Relaxed surfaces of Ag5Pt4PdF2 (P-3m1)

Miller indices refer to the conventional cell with roughly a = 5.6 Å, c = 12.8 Å. A slab's termination, or an adsorbate's site, needn't be the most stable one. Unless it was free, the lattice is the bulk crystal's, which may come from another functional.

A (0001) slab with O added as an adsorbate (10 Ag, 4 F, 1 O, 2 Pd and 8 Pt atoms), relaxed in RPBE with the first 18 atoms held:
25
Lattice="5.7669 0 0 -2.8835 4.9943 0 0 0 27.5877" pbc="T T F"
F 2.883 4.981 6.191
F 0 4.304 6.272
Ag 1.474 0.823 7.738
Ag 4.293 0.823 7.738
Ag 2.883 3.276 7.739
Pd 0 3.217 8.002
Pt 0 1.66 10.159
Pt 2.883 1.665 10.17
Pt -1.446 4.164 10.159
Pt 1.446 4.164 10.159
Ag 0 0 12.544
Ag 2.883 0 12.544
Ag -1.442 2.497 12.544
Ag 1.442 2.497 12.544
Pt 1.438 0.83 14.929
Pt 4.329 0.83 14.929
Pt 0 3.33 14.918
Pt 2.883 3.334 14.929
Pd 2.762 1.594 17.154
Ag 1.445 4.164 17.222
Ag -0.122 1.649 17.424
Ag -1.518 4.061 17.426
O 1.602 0.922 18.504
F 3.808 2.195 18.844
F 0.44 3.578 18.965

A (0001) slab with O added as an adsorbate (10 Ag, 4 F, 1 O, 2 Pd and 8 Pt atoms), relaxed in RPBE with the first 18 atoms held:
25
Lattice="5.7669 0 0 -2.8835 4.9943 0 0 0 27.5877" pbc="T T F"
F 2.883 4.981 6.191
F 0 4.304 6.272
Ag 1.474 0.823 7.738
Ag 4.293 0.823 7.738
Ag 2.883 3.276 7.739
Pd 0 3.217 8.002
Pt 0 1.66 10.159
Pt 2.883 1.665 10.17
Pt -1.446 4.164 10.159
Pt 1.446 4.164 10.159
Ag 0 0 12.544
Ag 2.883 0 12.544
Ag -1.442 2.497 12.544
Ag 1.442 2.497 12.544
Pt 1.438 0.83 14.929
Pt 4.329 0.83 14.929
Pt 0 3.33 14.918
Pt 2.883 3.334 14.929
Pd 2.885 1.685 17.201
Ag 0.004 1.625 17.314
Ag -1.479 4.175 17.277
Ag 1.481 4.178 17.273
O 2.885 0.247 18.442
F 4.288 2.548 18.821
F 1.509 2.554 18.817

A (0001) slab with O added as an adsorbate (10 Ag, 4 F, 1 O, 2 Pd and 8 Pt atoms), relaxed in RPBE with the first 18 atoms held:
25
Lattice="5.7669 0 0 -2.8835 4.9943 0 0 0 27.5877" pbc="T T F"
F 1.531 2.395 6.304
F 4.236 2.395 6.304
Ag 0 1.557 7.836
Ag -1.428 4.149 7.775
Ag 1.428 4.149 7.775
Pd 2.883 1.587 7.926
Pt 1.438 0.83 10.159
Pt 4.329 0.83 10.159
Pt 0 3.33 10.17
Pt 2.883 3.334 10.159
Ag 0 0 12.544
Ag 2.883 0 12.544
Ag -1.442 2.497 12.544
Ag 1.442 2.497 12.544
Pt 0 1.66 14.929
Pt 2.883 1.665 14.918
Pt -1.446 4.164 14.929
Pt 1.446 4.164 14.929
Ag 4.397 0.739 17.245
Pd 0.062 3.261 17.188
Ag 1.556 0.83 17.322
Ag 2.863 3.278 17.372
O -1.163 2.482 18.424
F 0.409 4.485 18.824
F 0.285 0.007 18.889

A (0001) slab (10 Ag, 4 F, 2 Pd and 8 Pt atoms), relaxed in RPBE with the first 18 atoms held:
24
Lattice="5.7669 0 0 -2.8835 4.9943 0 0 0 27.5877" pbc="T T F"
F 2.883 4.981 6.191
F 0 4.304 6.272
Ag 1.474 0.823 7.738
Ag 4.293 0.823 7.738
Ag 2.883 3.276 7.739
Pd 0 3.217 8.002
Pt 0 1.66 10.159
Pt 2.883 1.665 10.17
Pt -1.446 4.164 10.159
Pt 1.446 4.164 10.159
Ag 0 0 12.544
Ag 2.883 0 12.544
Ag -1.442 2.497 12.544
Ag 1.442 2.497 12.544
Pt 1.438 0.83 14.929
Pt 4.329 0.83 14.929
Pt 0 3.33 14.918
Pt 2.883 3.334 14.929
Pd 2.885 1.597 17.178
Ag 0.002 1.57 17.266
Ag -1.43 4.167 17.317
Ag 1.432 4.167 17.317
F 1.536 2.434 18.788
F 4.248 2.433 18.788

A (0001) slab with O2H added as an adsorbate (10 Ag, 4 F, 1 H, 2 O, 2 Pd and 8 Pt atoms), relaxed in RPBE with the first 18 atoms held:
27
Lattice="5.7669 0 0 -2.8835 4.9943 0 0 0 27.5877" pbc="T T F"
F 1.531 2.395 6.304
F 4.236 2.395 6.304
Ag 0 1.557 7.836
Ag -1.428 4.149 7.775
Ag 1.428 4.149 7.775
Pd 2.883 1.587 7.926
Pt 1.438 0.83 10.159
Pt 4.329 0.83 10.159
Pt 0 3.33 10.17
Pt 2.883 3.334 10.159
Ag 0 0 12.544
Ag 2.883 0 12.544
Ag -1.442 2.497 12.544
Ag 1.442 2.497 12.544
Pt 0 1.66 14.929
Pt 2.883 1.665 14.918
Pt -1.446 4.164 14.929
Pt 1.446 4.164 14.929
Pd 0 3.403 17.233
Ag 1.462 0.886 17.298
Ag 4.305 0.886 17.298
Ag 2.883 3.323 17.296
F 2.883 4.978 18.89
O 0 3.023 19.218
F 2.884 1.449 19.798
H 2.883 0.521 20.045
O 0 3.833 20.201

A (0001) slab with O2H added as an adsorbate (10 Ag, 4 F, 1 H, 2 O, 2 Pd and 8 Pt atoms), relaxed in RPBE with the first 18 atoms held:
27
Lattice="5.7669 0 0 -2.8835 4.9943 0 0 0 27.5877" pbc="T T F"
F 1.531 2.395 6.304
F 4.236 2.395 6.304
Ag 0 1.557 7.836
Ag -1.428 4.149 7.775
Ag 1.428 4.149 7.775
Pd 2.883 1.587 7.926
Pt 1.438 0.83 10.159
Pt 4.329 0.83 10.159
Pt 0 3.33 10.17
Pt 2.883 3.334 10.159
Ag 0 0 12.544
Ag 2.883 0 12.544
Ag -1.442 2.497 12.544
Ag 1.442 2.497 12.544
Pt 0 1.66 14.929
Pt 2.883 1.665 14.918
Pt -1.446 4.164 14.929
Pt 1.446 4.164 14.929
Ag 1.423 0.844 17.229
Ag 4.357 0.847 17.258
Pd 0.006 3.268 17.346
Ag 2.878 3.33 17.285
F 2.852 0.085 18.817
O -0.08 2.233 19.178
F 2.946 3.638 19.755
H 3.831 3.347 20.067
O -0.464 2.823 20.257

A (0001) slab with O2H added as an adsorbate (10 Ag, 4 F, 1 H, 2 O, 2 Pd and 8 Pt atoms), relaxed in RPBE with the first 18 atoms held:
27
Lattice="5.7669 0 0 -2.8835 4.9943 0 0 0 27.5877" pbc="T T F"
F 2.883 4.981 6.191
F 0 4.304 6.272
Ag 1.474 0.823 7.738
Ag 4.293 0.823 7.738
Ag 2.883 3.276 7.739
Pd 0 3.217 8.002
Pt 0 1.66 10.159
Pt 2.883 1.665 10.17
Pt -1.446 4.164 10.159
Pt 1.446 4.164 10.159
Ag 0 0 12.544
Ag 2.883 0 12.544
Ag -1.442 2.497 12.544
Ag 1.442 2.497 12.544
Pt 1.438 0.83 14.929
Pt 4.329 0.83 14.929
Pt 0 3.33 14.918
Pt 2.883 3.334 14.929
Ag -0.037 1.626 17.297
Pd 2.834 1.648 17.267
Ag -1.488 4.155 17.314
Ag 1.432 4.156 17.275
F 0.025 3.27 18.909
O 2.985 1.355 19.259
F 2.919 4.698 19.766
H 2.791 3.781 20.033
O 2.598 2.131 20.194

A (0001) slab with O2H added as an adsorbate (10 Ag, 4 F, 1 H, 2 O, 2 Pd and 8 Pt atoms), relaxed in RPBE with the first 18 atoms held:
27
Lattice="5.7669 0 0 -2.8835 4.9943 0 0 0 27.5877" pbc="T T F"
F 1.531 2.395 6.304
F 4.236 2.395 6.304
Ag 0 1.557 7.836
Ag -1.428 4.149 7.775
Ag 1.428 4.149 7.775
Pd 2.883 1.587 7.926
Pt 1.438 0.83 10.159
Pt 4.329 0.83 10.159
Pt 0 3.33 10.17
Pt 2.883 3.334 10.159
Ag 0 0 12.544
Ag 2.883 0 12.544
Ag -1.442 2.497 12.544
Ag 1.442 2.497 12.544
Pt 0 1.66 14.929
Pt 2.883 1.665 14.918
Pt -1.446 4.164 14.929
Pt 1.446 4.164 14.929
Pd 0.014 3.328 17.144
Ag 1.474 0.849 17.264
Ag 4.297 0.846 17.385
Ag 2.888 3.296 17.385
F 0.149 0.096 18.901
F 0.126 3.451 19.202
O 3.273 1.916 19.454
H -0.886 2.866 19.929
O 4.06 2.387 20.416
